Relaxed structures: amorphous Pr0.8Al0.2O1.5 on GaN

The learned potential PET-MAD made the insulator by melting and quenching. DFT then relaxed each cell, the stacks only partly.

A periodic stack with two interfaces, and hydrogen caps where the channel is cut (Al8Ga120H18N120O69Pr32), relaxed in r2SCAN:
367
Lattice="9.5674 5.5237 0 -9.5674 5.5237 0 0 0 47.8312" pbc="T T T"
Ga -4.806 2.787 0.023
Ga -3.208 5.533 -0.002
Ga 6.361 5.52 0.345
Ga 1.563 8.289 0.354
N -6.391 7.321 0.55
N -0.008 1.887 0.573
N -4.811 4.604 0.65
N -1.561 4.65 0.613
N 1.64 4.596 0.587
N -3.156 7.366 0.615
N 3.185 7.37 0.646
N -1.613 10.104 0.634
N -3.208 1.856 0.66
N 4.776 4.569 0.667
N -0.037 7.381 0.657
N 1.507 10.143 0.675
Ga 3.182 1.839 2.52
Ga 0.007 1.855 2.536
Ga 1.595 4.593 2.539
Ga -3.184 1.862 2.629
Ga -7.982 4.629 2.621
Ga -4.788 4.615 2.584
Ga -1.587 4.616 2.558
Ga 4.766 4.581 2.619
Ga -3.183 7.368 2.551
Ga -0.031 7.353 2.606
Ga 3.202 7.355 2.625
Ga -1.575 10.107 2.597
N 0 0 3.237
N -4.784 2.762 3.237
N -1.595 2.762 3.237
N 1.595 2.762 3.237
N 4.784 2.762 3.237
N -6.378 5.524 3.237
N -3.189 5.524 3.237
N 0 5.524 3.237
N 3.189 5.524 3.237
N 6.378 5.524 3.237
N -1.595 8.286 3.237
N 1.595 8.286 3.237
Ga 0 0 5.194
Ga -4.784 2.762 5.194
Ga -1.595 2.762 5.194
Ga 1.595 2.762 5.194
Ga 4.784 2.762 5.194
Ga -6.378 5.524 5.194
Ga -3.189 5.524 5.194
Ga 0 5.524 5.194
Ga 3.189 5.524 5.194
Ga 6.378 5.524 5.194
Ga -1.595 8.286 5.194
Ga 1.595 8.286 5.194
N -3.189 1.841 5.835
N 0 1.841 5.835
N 3.189 1.841 5.835
N -7.973 4.603 5.835
N -4.784 4.603 5.835
N -1.595 4.603 5.835
N 1.595 4.603 5.835
N 4.784 4.603 5.835
N 7.973 4.603 5.835
N -3.189 7.365 5.835
N 0 7.365 5.835
N 3.189 7.365 5.835
Ga -3.189 1.841 7.792
Ga 0 1.841 7.792
Ga 3.189 1.841 7.792
Ga -7.973 4.603 7.792
Ga -4.784 4.603 7.792
Ga -1.595 4.603 7.792
Ga 1.595 4.603 7.792
Ga 4.784 4.603 7.792
Ga 7.973 4.603 7.792
Ga -3.189 7.365 7.792
Ga 0 7.365 7.792
Ga 3.189 7.365 7.792
N 0 0 8.432
N -4.784 2.762 8.432
N -1.595 2.762 8.432
N 1.595 2.762 8.432
N 4.784 2.762 8.432
N -6.378 5.524 8.432
N -3.189 5.524 8.432
N 0 5.524 8.432
N 3.189 5.524 8.432
N 6.378 5.524 8.432
N -1.595 8.286 8.432
N 1.595 8.286 8.432
Ga 0 0 10.389
Ga -4.784 2.762 10.389
Ga -1.595 2.762 10.389
Ga 1.595 2.762 10.389
Ga 4.784 2.762 10.389
Ga -6.378 5.524 10.389
Ga -3.189 5.524 10.389
Ga 0 5.524 10.389
Ga 3.189 5.524 10.389
Ga 6.378 5.524 10.389
Ga -1.595 8.286 10.389
Ga 1.595 8.286 10.389
N -3.189 1.841 11.029
N 0 1.841 11.029
N 3.189 1.841 11.029
N -7.973 4.603 11.029
N -4.784 4.603 11.029
N -1.595 4.603 11.029
N 1.595 4.603 11.029
N 4.784 4.603 11.029
N 7.973 4.603 11.029
N -3.189 7.365 11.029
N 0 7.365 11.029
N 3.189 7.365 11.029
H -3.189 1.841 12.049
H 0 1.841 12.049
H 3.189 1.841 12.049
H -7.973 4.603 12.049
H -1.595 4.603 12.049
H 4.784 4.603 12.049
H -3.189 7.365 12.049
H 0 7.365 12.049
H 3.189 7.365 12.049
H -3.189 1.841 16.009
H 0 1.841 16.009
H 3.189 1.841 16.009
H -7.973 4.603 16.009
H -1.595 4.603 16.009
H 4.784 4.603 16.009
H -3.189 7.365 16.009
H 0 7.365 16.009
H 3.189 7.365 16.009
N -3.189 1.841 17.029
N 0 1.841 17.029
N 3.189 1.841 17.029
N -7.973 4.603 17.029
N -4.784 4.603 17.029
N -1.595 4.603 17.029
N 1.595 4.603 17.029
N 4.784 4.603 17.029
N 7.973 4.603 17.029
N -3.189 7.365 17.029
N 0 7.365 17.029
N 3.189 7.365 17.029
Ga 0 0 17.669
Ga -4.784 2.762 17.669
Ga -1.595 2.762 17.669
Ga 1.595 2.762 17.669
Ga 4.784 2.762 17.669
Ga -6.378 5.524 17.669
Ga -3.189 5.524 17.669
Ga 0 5.524 17.669
Ga 3.189 5.524 17.669
Ga 6.378 5.524 17.669
Ga -1.595 8.286 17.669
Ga 1.595 8.286 17.669
N 0 0 19.626
N -4.784 2.762 19.626
N -1.595 2.762 19.626
N 1.595 2.762 19.626
N 4.784 2.762 19.626
N -6.378 5.524 19.626
N -3.189 5.524 19.626
N 0 5.524 19.626
N 3.189 5.524 19.626
N 6.378 5.524 19.626
N -1.595 8.286 19.626
N 1.595 8.286 19.626
Ga -3.189 1.841 20.266
Ga 0 1.841 20.266
Ga 3.189 1.841 20.266
Ga -7.973 4.603 20.266
Ga -4.784 4.603 20.266
Ga -1.595 4.603 20.266
Ga 1.595 4.603 20.266
Ga 4.784 4.603 20.266
Ga 7.973 4.603 20.266
Ga -3.189 7.365 20.266
Ga 0 7.365 20.266
Ga 3.189 7.365 20.266
N -3.189 1.841 22.223
N 0 1.841 22.223
N 3.189 1.841 22.223
N -7.973 4.603 22.223
N -4.784 4.603 22.223
N -1.595 4.603 22.223
N 1.595 4.603 22.223
N 4.784 4.603 22.223
N 7.973 4.603 22.223
N -3.189 7.365 22.223
N 0 7.365 22.223
N 3.189 7.365 22.223
Ga 0 0 22.863
Ga -4.784 2.762 22.863
Ga -1.595 2.762 22.863
Ga 1.595 2.762 22.863
Ga 4.784 2.762 22.863
Ga -6.378 5.524 22.863
Ga -3.189 5.524 22.863
Ga 0 5.524 22.863
Ga 3.189 5.524 22.863
Ga 6.378 5.524 22.863
Ga -1.595 8.286 22.863
Ga 1.595 8.286 22.863
N 0 0 24.82
N -4.784 2.762 24.82
N -1.595 2.762 24.82
N 1.595 2.762 24.82
N 4.784 2.762 24.82
N -6.378 5.524 24.82
N -3.189 5.524 24.82
N 0 5.524 24.82
N 3.189 5.524 24.82
N 6.378 5.524 24.82
N -1.595 8.286 24.82
N 1.595 8.286 24.82
Ga 4.788 4.612 25.342
Ga -6.387 7.344 25.394
Ga 3.194 7.376 25.449
Ga -3.183 1.846 25.487
Ga -0.031 1.826 25.479
Ga -4.774 4.609 25.475
Ga -1.598 4.593 25.548
Ga 1.599 4.642 25.48
Ga 7.963 4.617 25.55
Ga -3.147 7.342 25.467
Ga 0.001 7.371 25.531
Ga 1.588 10.114 25.488
N 4.79 4.503 27.223
N -3.176 1.836 27.423
N -4.765 4.649 27.389
N -6.403 7.347 27.407
N 3.247 7.352 27.355
N 1.595 10.087 27.418
N 0.002 1.841 27.461
N -1.595 4.572 27.514
N 1.668 4.664 27.52
N -3.136 7.344 27.473
N -0.006 7.386 27.484
N 7.921 4.687 27.554
Ga -4.763 8.23 27.668
Ga 1.577 2.8 27.761
Ga -4.757 2.788 28.015
Ga 3.377 5.554 28.037
Ga -6.399 5.476 28.062
Ga 6.174 5.553 28.074
Ga 1.666 8.237 28.112
Ga -9.499 5.51 28.201
Ga -3.179 5.504 28.211
Ga -0.019 5.549 28.235
Ga -1.571 8.353 28.222
Ga -1.619 2.726 28.26
O 4.721 5.693 29.445
O -4.648 3.036 29.799
O -6.223 5.576 29.854
O 2.002 7.93 29.858
O -9.147 5.515 29.985
O -0.064 5.458 30.009
O -1.659 8.544 30.024
O -1.586 2.432 30.059
O -3.45 5.601 30.057
Al -4.878 4.621 30.486
Pr 3.741 6.997 31.244
Pr 8.153 5.849 31.29
Pr 0.268 7.721 31.396
Pr -3.33 7.767 31.659
Pr -0.919 4.16 31.757
Pr -7.453 5.867 31.926
O -5.55 4.175 32.045
O -5.666 7.644 32.09
O 1.812 6.181 32.177
O 6.52 4.521 32.328
O -1.472 6.492 32.361
O -0.3 1.644 32.704
O 0.729 9.649 32.818
O -2.535 3.952 33.602
O 4.297 6.869 33.553
Al -5.439 7.712 33.85
O 0.017 4.281 34.038
Pr -4.686 3.547 34.097
O -3.711 7.309 34.062
O -6.553 6.355 34.217
Pr 1.962 5.376 34.335
Pr 5.766 5.205 34.444
Pr -1.723 6.029 34.646
O 3.835 3.746 34.675
Pr -1.053 2.28 34.915
O 0.403 7.013 35.227
Pr 0.406 9.52 35.199
O 8.043 5.225 35.341
O -3.327 1.993 35.551
Al -6.51 6.012 35.913
O -5.896 4.294 36.055
O 1.988 4.391 36.666
O -8.063 5.755 36.66
O 4.948 5.14 36.759
O -5.752 7.408 36.757
Al 3.686 3.843 36.875
O -2.019 5.577 37.013
O -0.859 2.018 37.339
Pr 4.636 7.617 37.255
O 0.466 8.715 37.46
Pr 7.349 5.54 37.703
Pr 0.564 6.168 37.699
O -2.384 8.721 38.036
Pr -3.776 6.838 38.083
Pr 1.436 2.395 38.366
Pr -7.099 4.219 38.35
O 2.709 7.112 38.383
Pr -2.17 3.642 38.453
O -4.605 4.261 38.61
Al -0.74 8.703 38.696
O 3.561 3.638 38.757
O 0.051 4.268 38.961
O 5.964 6.923 38.968
O -0.622 7.27 39.65
O -0.734 10.216 39.639
O -7.22 5.937 39.684
Pr 3.749 5.75 40.059
O -3.86 6.882 40.331
O -2.347 3.679 40.72
O 1.489 2.592 40.797
O 5.499 4.564 41.14
Pr 3.803 2.506 41.223
Pr -2.17 8.567 41.181
Pr -0.137 4.081 41.35
Pr -4.4 4.587 41.382
Pr -8.811 5.731 41.484
O 4.099 7.869 41.468
O 2.122 5.922 41.855
Pr 6.587 6.738 41.93
O -0.785 1.902 42.237
Al 2.554 7.614 42.349
O 1.391 8.959 42.378
O -5.738 6.113 42.478
O 7.9 4.796 42.751
O -2.65 7.54 43.184
O 3.71 3.414 43.45
O -3.303 3.977 43.565
O -0.084 4.434 43.672
O -8.25 6.078 43.751
O 5.633 6.31 44.058
O 2.822 7.383 44.118
Pr 6.21 3.934 44.323
Pr 2.09 4.925 44.293
Pr -0.305 2.047 44.519
Pr -1.573 6.086 44.595
Pr -6.081 6.854 44.609
Pr 0.99 9.582 44.673
Al 4.302 6.958 44.975
Al -3.385 3.696 45.256
O 1.661 2.818 45.793
O -1.468 8.307 45.815
O -4.701 2.761 46
O -1.937 2.951 45.999
O -6.779 4.983 46.016
O -3.323 5.326 46.001
O 9.222 5.595 45.963
O 3.69 5.673 46.029
O 0.391 5.906 45.983
O -4.6 8.218 45.963
Ga 1.616 2.77 47.64
Ga -1.599 8.283 47.639
Ga -0.074 0.043 47.74
Ga -6.444 5.442 47.749
Ga 0.073 5.56 47.725
Ga -4.76 8.241 47.742
Ga -1.614 2.815 47.801
Ga 3.223 5.517 47.778

A periodic stack with two interfaces, and hydrogen caps where the channel is cut (Al8Ga120H18N120O69Pr32), relaxed in r2SCAN:
367
Lattice="9.5674 5.5237 0 -9.5674 5.5237 0 0 0 47.4338" pbc="T T T"
Ga 3.209 5.501 0.047
Ga 6.374 5.489 -0.003
Ga -4.788 8.264 0.042
Ga 1.568 2.748 0.137
Ga -3.171 5.547 0.064
Ga -6.398 5.504 0.419
N -0.049 1.841 0.636
N -1.589 4.598 0.649
N 0.018 7.333 0.592
N 6.322 7.35 0.627
N -3.168 7.407 0.64
N 3.194 7.358 0.614
N -1.561 10.122 0.6
N 1.557 10.093 0.571
N -4.778 4.608 0.692
N 1.614 4.587 0.706
N 4.789 4.567 0.681
N -6.378 7.352 0.718
Ga -0.001 7.36 2.546
Ga -0.018 1.837 2.583
Ga -4.76 4.588 2.646
Ga -1.583 4.599 2.586
Ga 1.594 4.613 2.619
Ga 4.786 4.605 2.603
Ga -3.179 7.38 2.584
Ga 3.189 7.367 2.563
Ga 6.37 7.361 2.571
Ga -1.592 10.123 2.553
Ga 1.556 10.103 2.593
Ga 3.194 1.863 2.669
N 0 0 3.237
N -4.784 2.762 3.237
N -1.595 2.762 3.237
N 1.595 2.762 3.237
N 4.784 2.762 3.237
N -6.378 5.524 3.237
N -3.189 5.524 3.237
N 0 5.524 3.237
N 3.189 5.524 3.237
N 6.378 5.524 3.237
N -1.595 8.286 3.237
N 1.595 8.286 3.237
Ga 0 0 5.194
Ga -4.784 2.762 5.194
Ga -1.595 2.762 5.194
Ga 1.595 2.762 5.194
Ga 4.784 2.762 5.194
Ga -6.378 5.524 5.194
Ga -3.189 5.524 5.194
Ga 0 5.524 5.194
Ga 3.189 5.524 5.194
Ga 6.378 5.524 5.194
Ga -1.595 8.286 5.194
Ga 1.595 8.286 5.194
N -3.189 1.841 5.835
N 0 1.841 5.835
N 3.189 1.841 5.835
N -7.973 4.603 5.835
N -4.784 4.603 5.835
N -1.595 4.603 5.835
N 1.595 4.603 5.835
N 4.784 4.603 5.835
N 7.973 4.603 5.835
N -3.189 7.365 5.835
N 0 7.365 5.835
N 3.189 7.365 5.835
Ga -3.189 1.841 7.792
Ga 0 1.841 7.792
Ga 3.189 1.841 7.792
Ga -7.973 4.603 7.792
Ga -4.784 4.603 7.792
Ga -1.595 4.603 7.792
Ga 1.595 4.603 7.792
Ga 4.784 4.603 7.792
Ga 7.973 4.603 7.792
Ga -3.189 7.365 7.792
Ga 0 7.365 7.792
Ga 3.189 7.365 7.792
N 0 0 8.432
N -4.784 2.762 8.432
N -1.595 2.762 8.432
N 1.595 2.762 8.432
N 4.784 2.762 8.432
N -6.378 5.524 8.432
N -3.189 5.524 8.432
N 0 5.524 8.432
N 3.189 5.524 8.432
N 6.378 5.524 8.432
N -1.595 8.286 8.432
N 1.595 8.286 8.432
Ga 0 0 10.389
Ga -4.784 2.762 10.389
Ga -1.595 2.762 10.389
Ga 1.595 2.762 10.389
Ga 4.784 2.762 10.389
Ga -6.378 5.524 10.389
Ga -3.189 5.524 10.389
Ga 0 5.524 10.389
Ga 3.189 5.524 10.389
Ga 6.378 5.524 10.389
Ga -1.595 8.286 10.389
Ga 1.595 8.286 10.389
N -3.189 1.841 11.029
N 0 1.841 11.029
N 3.189 1.841 11.029
N -7.973 4.603 11.029
N -4.784 4.603 11.029
N -1.595 4.603 11.029
N 1.595 4.603 11.029
N 4.784 4.603 11.029
N 7.973 4.603 11.029
N -3.189 7.365 11.029
N 0 7.365 11.029
N 3.189 7.365 11.029
H -3.189 1.841 12.049
H 0 1.841 12.049
H 3.189 1.841 12.049
H -7.973 4.603 12.049
H -1.595 4.603 12.049
H 4.784 4.603 12.049
H -3.189 7.365 12.049
H 0 7.365 12.049
H 3.189 7.365 12.049
H -3.189 1.841 16.009
H 0 1.841 16.009
H 3.189 1.841 16.009
H -7.973 4.603 16.009
H -1.595 4.603 16.009
H 4.784 4.603 16.009
H -3.189 7.365 16.009
H 0 7.365 16.009
H 3.189 7.365 16.009
N -3.189 1.841 17.029
N 0 1.841 17.029
N 3.189 1.841 17.029
N -7.973 4.603 17.029
N -4.784 4.603 17.029
N -1.595 4.603 17.029
N 1.595 4.603 17.029
N 4.784 4.603 17.029
N 7.973 4.603 17.029
N -3.189 7.365 17.029
N 0 7.365 17.029
N 3.189 7.365 17.029
Ga 0 0 17.669
Ga -4.784 2.762 17.669
Ga -1.595 2.762 17.669
Ga 1.595 2.762 17.669
Ga 4.784 2.762 17.669
Ga -6.378 5.524 17.669
Ga -3.189 5.524 17.669
Ga 0 5.524 17.669
Ga 3.189 5.524 17.669
Ga 6.378 5.524 17.669
Ga -1.595 8.286 17.669
Ga 1.595 8.286 17.669
N 0 0 19.626
N -4.784 2.762 19.626
N -1.595 2.762 19.626
N 1.595 2.762 19.626
N 4.784 2.762 19.626
N -6.378 5.524 19.626
N -3.189 5.524 19.626
N 0 5.524 19.626
N 3.189 5.524 19.626
N 6.378 5.524 19.626
N -1.595 8.286 19.626
N 1.595 8.286 19.626
Ga -3.189 1.841 20.266
Ga 0 1.841 20.266
Ga 3.189 1.841 20.266
Ga -7.973 4.603 20.266
Ga -4.784 4.603 20.266
Ga -1.595 4.603 20.266
Ga 1.595 4.603 20.266
Ga 4.784 4.603 20.266
Ga 7.973 4.603 20.266
Ga -3.189 7.365 20.266
Ga 0 7.365 20.266
Ga 3.189 7.365 20.266
N -3.189 1.841 22.223
N 0 1.841 22.223
N 3.189 1.841 22.223
N -7.973 4.603 22.223
N -4.784 4.603 22.223
N -1.595 4.603 22.223
N 1.595 4.603 22.223
N 4.784 4.603 22.223
N 7.973 4.603 22.223
N -3.189 7.365 22.223
N 0 7.365 22.223
N 3.189 7.365 22.223
Ga 0 0 22.863
Ga -4.784 2.762 22.863
Ga -1.595 2.762 22.863
Ga 1.595 2.762 22.863
Ga 4.784 2.762 22.863
Ga -6.378 5.524 22.863
Ga -3.189 5.524 22.863
Ga 0 5.524 22.863
Ga 3.189 5.524 22.863
Ga 6.378 5.524 22.863
Ga -1.595 8.286 22.863
Ga 1.595 8.286 22.863
N 0 0 24.82
N -4.784 2.762 24.82
N -1.595 2.762 24.82
N 1.595 2.762 24.82
N 4.784 2.762 24.82
N -6.378 5.524 24.82
N -3.189 5.524 24.82
N 0 5.524 24.82
N 3.189 5.524 24.82
N 6.378 5.524 24.82
N -1.595 8.286 24.82
N 1.595 8.286 24.82
Ga -3.168 1.843 25.431
Ga -7.967 4.601 25.436
Ga -4.782 4.623 25.434
Ga 7.971 4.62 25.399
Ga -3.215 7.354 25.446
Ga 0.016 1.865 25.467
Ga 3.19 1.855 25.511
Ga -1.594 4.622 25.519
Ga 4.779 4.609 25.5
Ga 0.017 7.34 25.451
Ga 3.172 7.349 25.467
Ga 1.587 4.599 25.565
N 7.975 4.615 27.34
N 1.6 10.121 27.341
N -3.162 1.887 27.379
N 0.046 1.895 27.386
N -4.787 4.615 27.387
N 4.8 4.661 27.434
N 0.001 7.338 27.421
N -3.196 7.372 27.404
N 1.579 4.618 27.548
N -1.624 4.671 27.458
N -6.317 7.382 27.463
N 3.167 7.372 27.466
Ga -4.777 2.771 27.744
Ga -1.595 8.294 27.688
Ga 0.003 0.044 27.893
Ga -6.385 5.518 28.007
Ga -1.549 2.811 28.058
Ga 4.839 2.839 28.139
Ga 6.414 5.569 28.065
Ga 1.554 8.301 28.074
Ga 1.643 2.739 28.245
Ga 3.205 5.523 28.213
Ga -3.234 5.55 28.171
Ga -0.046 5.525 28.275
O -9.446 5.549 29.687
O -1.318 2.945 29.822
O -6.559 5.281 29.832
O 6.763 5.795 29.794
O 5.18 2.99 29.925
O -3.624 5.599 29.942
O 1.225 8.52 29.861
O 2.005 2.665 30.04
O 3.331 5.581 30.024
O -0.17 5.705 30.114
Al 1.468 10.193 30.337
Pr -5.57 6.978 31.158
Pr -1.096 1.176 31.29
Pr 5.274 4.979 31.319
Pr -2.188 4.49 31.37
Pr 1.632 4.59 31.383
Pr -0.449 8.116 31.68
O -3.154 2.315 31.864
O 1.09 10.251 32.024
O 7.551 4.422 32.193
O -0.117 3.314 32.43
O 3.689 3.425 32.469
O -1.979 6.655 32.556
O 1.282 6.807 32.838
O -5.636 5.929 33.528
Al 6.013 7.507 33.5
O 5.378 5.793 33.634
Pr 2.388 9.419 33.658
O -2.585 4.413 34.017
Al -2.099 6.111 34.18
O 4.597 8.352 34.2
O -0.177 8.655 34.165
O -1.974 1.549 34.304
Pr 7.553 4.735 34.419
Al 0.628 7.1 34.442
Pr -0.51 3.298 34.619
Pr 4.33 2.767 34.673
O -0.499 5.857 35.026
Pr -4.575 4.882 35.386
O -3.161 6.829 35.357
Pr 3.947 6.305 35.486
O 2.815 4.312 35.588
O 1.909 7.477 35.563
O -7.301 4.893 35.695
O 5.922 4.087 35.994
O 0.644 1.822 36.067
Al -7.563 6.373 36.575
O -6.064 7.272 36.705
O -5.321 3.526 37.201
O -1.992 3.597 37.17
Pr -0.862 5.695 37.4
Pr 1.936 8.889 37.514
O 3.925 6.032 37.758
Pr 2.939 3.798 37.884
Pr -0.678 1.793 37.983
Pr -2.69 8.637 38.004
O -0.334 7.902 38.12
O -8.169 5.763 38.151
O 0.614 4.17 38.408
O 7.106 5.73 38.457
O -2.885 6.237 38.465
Pr -3.726 3.867 38.719
Al 5.332 5.909 38.776
O 4.985 4.248 39.367
O 2.003 8.999 39.928
O 5.328 7.21 40.002
O -0.21 1.648 40.233
O -5.205 5.154 40.282
O 2.564 2.843 40.41
O -2.15 8.517 40.379
Pr -7.68 5.883 40.473
O -2.134 4.371 40.631
Pr 0.534 3.92 40.737
Pr 0.114 7.967 40.705
Pr -3.434 6.49 40.827
Pr 7.583 5.539 40.998
O 1.731 5.916 41.182
Pr 3.772 8.552 41.389
Pr 3.83 4.726 41.481
O 0.009 10.185 41.725
Al -2.224 3.492 42.16
O 5.945 4.898 42.615
O -1.936 1.812 42.65
O -3.825 3.781 42.839
O -0.752 4.203 42.9
O -6.894 4.597 42.918
O 3.827 6.818 42.922
O -0.042 7.456 43.039
O -3.574 6.79 43.129
O 2.672 3.851 43.39
Pr 1.852 6.228 43.947
Pr 0.602 9.547 44.008
Pr 5.786 7.047 44.209
Pr -5.014 5.121 44.289
Pr -1.518 6.016 44.295
Pr -3.328 8.913 44.295
Pr -0.101 2.388 44.371
Al 3.04 3.58 45.069
O 0.079 0.217 45.466
O 1.68 8.114 45.466
O -1.458 8.247 45.479
O -1.862 2.718 45.591
O 4.462 2.668 45.605
O -4.902 3.119 45.567
O 0.19 5.238 45.583
O 6.293 5.306 45.626
O 3.215 5.228 45.666
O -3.281 5.7 45.714
O 1.738 2.656 45.751
Ga -0.029 0.038 47.3
Ga 1.611 8.213 47.289
Ga -1.546 8.284 47.338
Ga -4.812 2.788 47.358
Ga -1.674 2.768 47.415
Ga 0.044 5.467 47.398
